Relaxed structures from a DFT study of C on Ga's site at the antiphase boundary on (110) in GaAs (F-43m); after sliding sideways from the ideal structure

They can include metastable forms, forms that only their symmetry keeps from distorting, and reference structures, such as a clean host or a free molecule. Many lattices were held, and may come from another functional. Learned potentials proposed many of the starting structures, and made any amorphous part.

A periodic cell with the fault and a point defect at one site (108 As, 1 C and 107 Ga atoms, charge +1), relaxed in r2SCAN:
216
Lattice="0 11.3437 0 -12.0318 0 0 0 0 36.1827" pbc="T T T"
Ga -10.027 2.992 0.965
Ga -6.016 2.99 0.965
Ga -2.005 2.992 0.965
As -8.021 4.408 0.953
As -4.011 4.408 0.953
As 0 4.41 0.959
Ga -10.027 8.662 0.965
Ga -6.016 8.664 0.964
Ga -2.005 8.662 0.965
As -8.022 10.081 0.954
As -4.01 10.081 0.954
As 0 10.08 0.953
Ga -8.023 0.153 2.955
Ga -4.009 0.153 2.955
Ga 0 0.152 2.953
As -10.028 1.572 2.983
As -6.016 1.569 2.982
As -2.004 1.572 2.983
Ga -8.021 5.826 2.952
Ga -4.011 5.826 2.952
Ga 0 5.825 2.965
As -10.027 7.243 2.984
As -6.016 7.245 2.982
As -2.005 7.242 2.984
Ga -10.028 3.013 4.982
Ga -6.016 3.01 4.981
Ga -2.004 3.013 4.982
As -8.021 4.421 4.959
As -4.011 4.422 4.959
As 0 4.425 4.981
Ga -10.028 8.681 4.985
Ga -6.016 8.684 4.983
Ga -2.005 8.681 4.985
As -8.023 10.094 4.964
As -4.009 10.094 4.964
As 0 10.093 4.962
As -10.028 1.496 6.958
As -6.016 1.488 6.957
As -2.004 1.496 6.958
As -10.026 7.157 6.963
As -6.016 7.162 6.957
As -2.006 7.157 6.963
Ga -8.025 0.036 7.06
Ga -4.007 0.037 7.06
Ga 0 0.038 7.056
Ga -8.018 5.702 7.056
Ga -4.014 5.702 7.056
Ga 0 5.707 7.088
Ga 0 9.875 8.943
Ga -8.012 4.204 8.953
Ga -4.02 4.204 8.953
Ga 0 4.212 9.003
Ga -8.026 9.877 8.953
Ga -4.006 9.877 8.953
As -6.016 2.733 9.069
As -10.025 2.753 9.066
As -2.008 2.753 9.066
As -10.03 8.419 9.065
As -6.016 8.43 9.057
As -2.003 8.419 9.065
Ga -10.028 1.22 11.013
Ga -6.016 1.206 11.034
Ga -2.004 1.22 11.013
As -8.014 5.509 11.049
As -4.018 5.509 11.048
Ga -10.026 6.906 11.038
Ga -6.016 6.936 11.037
Ga -2.006 6.906 11.038
As 0 5.499 11.131
As -8.035 11.144 11.067
As -3.998 11.144 11.067
As 0 11.151 11.051
As -10.02 2.681 13.007
As -6.016 2.677 13.017
As -2.012 2.681 13.007
Ga -8.015 4.101 13.036
Ga -4.018 4.101 13.036
As -6.016 8.398 13.049
Ga 0 9.746 13.049
Ga 0 4.058 13.13
As -10.053 8.299 13.077
As -1.979 8.299 13.077
Ga -8.063 9.779 13.1
Ga -3.97 9.779 13.099
Ga -10.101 1.334 15.043
Ga -6.016 1.284 15.038
Ga -1.931 1.334 15.043
As -8.006 5.524 15.036
As -4.027 5.524 15.036
Ga -6.016 6.969 15.037
As 0 11.182 15.04
Ga -10.041 6.872 15.11
Ga -1.991 6.872 15.11
As -8.062 11.261 15.081
As -3.97 11.261 15.081
As 0 5.318 15.319
As -6.016 2.704 17.042
As -10.294 2.884 17.042
As -1.738 2.884 17.042
C 0 4.108 17.042
Ga -8.065 4.152 17.042
Ga -3.967 4.152 17.042
As -10.022 8.369 17.042
As -6.016 8.389 17.042
As -2.011 8.369 17.042
Ga -8.024 9.807 17.042
Ga -4.008 9.807 17.042
Ga 0 9.777 17.042
As 0 5.318 18.764
Ga -10.101 1.335 19.041
Ga -6.016 1.285 19.046
Ga -1.931 1.335 19.041
As -8.005 5.524 19.048
As -4.027 5.524 19.048
Ga -10.04 6.872 18.974
Ga -1.992 6.872 18.973
Ga -6.016 6.969 19.048
As 0 11.183 19.043
As -8.062 11.261 19.003
As -3.97 11.262 19.003
Ga -8.014 4.102 21.049
Ga -4.018 4.102 21.048
Ga 0 4.059 20.954
As -10.053 8.3 21.006
As -1.979 8.3 21.006
As -6.016 8.399 21.035
Ga 0 9.747 21.033
Ga -8.063 9.779 20.984
Ga -3.969 9.779 20.984
As -10.02 2.682 21.077
As -6.016 2.678 21.067
As -2.013 2.683 21.077
Ga -6.016 1.206 23.049
As -8.014 5.511 23.036
As -4.018 5.511 23.035
As 0 5.5 22.953
Ga -10.027 6.908 23.046
Ga -6.016 6.938 23.047
Ga -2.005 6.908 23.046
As -8.035 11.145 23.016
As -3.997 11.145 23.016
As 0 11.151 23.031
Ga -10.029 1.221 23.071
Ga -2.003 1.221 23.071
As -6.016 2.734 25.014
As -10.024 2.754 25.018
As -2.008 2.754 25.018
As -10.03 8.421 25.019
As -6.016 8.432 25.026
As -2.002 8.421 25.019
Ga -8.012 4.205 25.13
Ga -4.02 4.205 25.13
Ga 0 4.213 25.08
Ga -8.027 9.879 25.13
Ga -4.005 9.879 25.13
Ga 0 9.878 25.141
Ga -8.025 0.039 27.023
Ga -4.007 0.039 27.023
Ga 0 0.041 27.029
Ga -8.017 5.703 27.027
Ga -4.015 5.703 27.027
Ga 0 5.709 26.994
As -10.028 1.498 27.126
As -6.016 1.49 27.127
As -2.004 1.498 27.126
As -10.025 7.158 27.12
As -6.016 7.164 27.126
As -2.006 7.158 27.12
Ga -10.027 3.016 29.101
Ga -6.016 3.011 29.103
Ga -2.005 3.016 29.101
As -8.02 4.424 29.125
As -4.012 4.424 29.125
As 0 4.427 29.102
Ga -10.027 8.682 29.098
Ga -6.016 8.686 29.101
Ga -2.005 8.682 29.098
As -8.023 10.095 29.119
As -4.009 10.095 29.119
As 0 10.094 29.122
Ga -8.023 0.154 31.129
Ga -4.009 0.154 31.129
Ga 0 0.154 31.13
As -10.028 1.574 31.1
As -6.016 1.57 31.102
As -2.004 1.574 31.1
Ga -8.021 5.828 31.131
Ga -4.011 5.828 31.131
Ga 0 5.827 31.118
As -10.027 7.244 31.099
As -6.016 7.246 31.102
As -2.005 7.244 31.099
Ga -10.027 2.992 33.119
Ga -6.016 2.991 33.119
Ga -2.005 2.992 33.119
As -8.021 4.409 33.13
As -4.011 4.409 33.13
As 0 4.411 33.124
Ga -10.027 8.663 33.119
Ga -6.016 8.665 33.12
Ga -2.005 8.663 33.119
As -8.022 10.081 33.129
As -4.01 10.082 33.129
As 0 10.081 33.13
Ga -8.022 0.156 35.133
Ga -4.01 0.156 35.133
Ga 0 0.156 35.133
As -10.027 1.575 35.133
As -6.016 1.573 35.133
As -2.005 1.575 35.133
Ga -8.021 5.827 35.133
Ga -4.011 5.827 35.133
Ga 0 5.826 35.133
As -10.027 7.245 35.133
As -6.016 7.247 35.133
As -2.005 7.245 35.133
